Relaxed point defects in HfNb2C2 (R-3m)

Each is one defect in a periodic cell, named by the atoms that it adds and removes. Nearby atoms may have rearranged, and its site needn't be the most stable one. Unless it was free, the lattice is the bulk crystal's, which may come from another functional.

Cu in place of one Hf atom (C24CuHf11Nb24), relaxed in r2SCAN:
60
Lattice="4.7887 -8.2943 0 1.5962 6.4512 7.6246 -9.5775 -5.5296 0" pbc="T T T"
Hf 1.635 -8.292 0
Hf 0.012 -5.522 0.001
Hf -1.574 -2.732 0
Cu -0.009 -0.006 0.328
C -4.785 -11.938 1.438
C -6.382 -9.214 1.391
C -3.185 -9.216 1.396
C 0.005 -9.216 1.393
C -7.942 -6.47 1.438
C 1.615 -6.455 1.388
C -4.785 -6.445 1.396
C -1.591 -6.448 1.395
C -6.396 -3.693 1.39
C -3.19 -3.683 1.393
C 0.006 -3.668 1.388
C -1.628 -0.94 1.439
Nb -8.007 -4.623 2.54
Nb -4.785 -10.129 2.57
Nb -6.376 -7.374 2.57
Nb -3.181 -7.366 2.555
Nb 0.015 -7.371 2.574
Nb -4.793 -4.607 2.57
Nb -1.588 -4.596 2.574
Nb 1.604 -4.603 2.565
Nb -6.386 -1.848 2.57
Nb -3.196 -1.845 2.58
Nb 0.002 -1.817 2.556
Nb -1.572 0.911 2.556
Nb 0.019 -5.519 5.031
Nb 3.204 -5.518 5.048
Nb -4.787 -2.764 5.05
Nb -1.598 -2.775 5.044
Nb 1.612 -2.761 5.048
Nb -3.202 0.003 5.044
Nb 3.188 0.009 5.044
Nb 1.602 2.756 5.044
Nb -1.628 -8.267 5.077
Nb -3.185 -5.57 5.077
Nb 4.84 -2.735 5.09
Nb -0.005 -0.003 5.059
C -1.544 -6.421 6.168
C -3.191 -3.703 6.23
C 0.008 -3.684 6.223
C 3.217 -3.672 6.228
C -4.802 -0.912 6.23
C -1.594 -0.92 6.222
C 1.6 -0.923 6.221
C 4.748 -0.892 6.17
C -3.186 1.848 6.223
C 0.001 1.847 6.221
C 3.198 1.846 6.224
C 1.601 4.558 6.17
Hf -4.768 -4.637 7.618
Hf -1.606 -4.638 7.611
Hf 1.602 -4.605 7.621
Hf -6.4 -1.811 7.618
Hf -3.198 -1.847 7.615
Hf 0.006 -1.844 7.62
Hf -4.819 0.928 7.611
Hf -1.594 0.927 7.62

Cu in place of one Nb atom (C24CuHf12Nb23), relaxed in r2SCAN:
60
Lattice="4.7887 -8.2943 0 1.5962 6.4512 7.6246 -9.5775 -5.5296 0" pbc="T T T"
Hf -3.189 -11.053 0.004
Hf -4.792 -8.296 0.02
Hf 1.61 -8.298 0.022
Hf -6.378 -5.53 0.004
Hf 3.191 -5.532 0.003
Hf -4.783 -2.762 0.002
Hf -1.593 -2.751 0.022
Hf 1.593 -2.765 0.003
C -4.783 -11.972 1.398
C -6.381 -9.214 1.39
C -3.186 -9.209 1.39
C -0.002 -9.211 1.399
C -7.971 -6.451 1.398
C 1.609 -6.451 1.414
C -4.78 -6.449 1.39
C -1.586 -6.445 1.377
C -6.391 -3.69 1.41
C -3.189 -3.69 1.398
C 0.007 -3.675 1.414
C -1.6 -0.924 1.392
Nb -4.785 -10.138 2.581
Nb -6.383 -7.369 2.581
Nb -3.187 -7.37 2.57
Nb 0.002 -7.37 2.575
Nb -7.987 -4.611 2.57
Nb -4.778 -4.609 2.574
Nb -1.592 -4.608 2.575
Nb 1.605 -4.603 2.581
Nb -6.38 -1.834 2.574
Nb -3.19 -1.842 2.597
Nb 0.009 -1.821 2.585
Nb -1.572 0.918 2.585
Nb -1.591 -8.302 5.043
Nb -3.196 -5.522 5.043
Nb -4.796 -2.769 5.046
Nb 4.796 -2.761 5.031
Nb 0.005 -5.527 5.063
Nb -1.597 -2.724 5.068
Nb 1.61 -2.73 5.064
Nb -3.158 -0.021 5.068
Cu 0.008 0.005 5.068
Nb 3.157 -0.024 5.06
Nb 1.558 2.746 5.06
Nb -1.559 2.759 5.064
C -1.59 -6.448 6.221
C -3.188 -3.681 6.218
C 0.006 -3.67 6.22
C 3.189 -3.688 6.221
C -4.782 -0.92 6.217
C -1.617 -0.934 6.225
C 1.627 -0.935 6.233
C 4.792 -0.917 6.218
C -3.175 1.84 6.22
C 3.18 1.836 6.22
C 0.004 1.876 6.233
C 1.601 4.608 6.218
Hf -3.187 -7.37 7.618
Hf 0.007 -1.826 7.607
Hf -1.578 0.919 7.607
Hf 1.589 0.918 7.605

Cu in place of one C atom (C23CuHf12Nb24), relaxed in r2SCAN:
60
Lattice="4.7887 -8.2943 0 1.5962 6.4512 7.6246 -9.5775 -5.5296 0" pbc="T T T"
C -4.78 -11.983 1.377
C -6.403 -9.226 1.384
C -3.211 -9.237 1.404
C 0.008 -9.229 1.4
C -4.816 -6.457 1.404
C 1.623 -6.455 1.396
C -7.979 -6.443 1.377
C -6.381 -3.684 1.395
C -3.2 -3.673 1.4
C 0.01 -3.662 1.396
C -1.581 -0.913 1.382
Cu -1.602 -6.454 1.645
Nb 1.581 -4.617 2.547
Nb -4.828 -10.172 2.567
Nb -1.6 -10.129 2.553
Nb -6.435 -7.389 2.567
Nb -7.97 -4.601 2.574
Nb -4.783 -4.615 2.553
Nb -3.169 -1.83 2.572
Nb 0.016 -1.798 2.568
Nb -1.549 0.913 2.568
Nb -3.41 -7.498 2.686
Nb 0.212 -7.482 2.682
Nb -1.584 -4.37 2.682
Nb 3.187 -5.53 5.025
Nb -4.778 -2.758 5.026
Nb 1.594 -2.769 5.025
Nb -1.6 -2.749 5.047
Nb -3.181 -0.011 5.047
Nb 0 0 5.05
Nb 3.2 -0.011 5.019
Nb 1.591 2.776 5.019
Nb -1.592 -8.291 5.056
Nb -3.188 -5.527 5.056
Nb 0.003 -5.528 5.058
Nb 4.77 -2.776 5.054
C -1.599 -6.453 6.216
C -3.196 -3.688 6.222
C -0.001 -3.685 6.231
C 3.187 -3.689 6.222
C -4.792 -0.924 6.222
C -1.593 -0.92 6.247
C 1.602 -0.923 6.222
C 4.789 -0.921 6.217
C -3.192 1.842 6.231
C 0.002 1.849 6.222
C 3.19 1.842 6.211
C 1.597 4.608 6.217
Hf -3.189 -7.371 7.613
Hf -4.785 -4.61 7.608
Hf -1.604 -4.615 7.62
Hf 1.6 -4.606 7.622
Hf 0.005 -1.907 7.572
Hf -6.385 -1.839 7.608
Hf -3.199 -1.847 7.622
Hf 3.195 -1.841 7.616
Hf -4.798 0.918 7.62
Hf -1.649 0.958 7.572
Hf 1.65 0.953 7.558
Hf 0.003 3.687 7.616
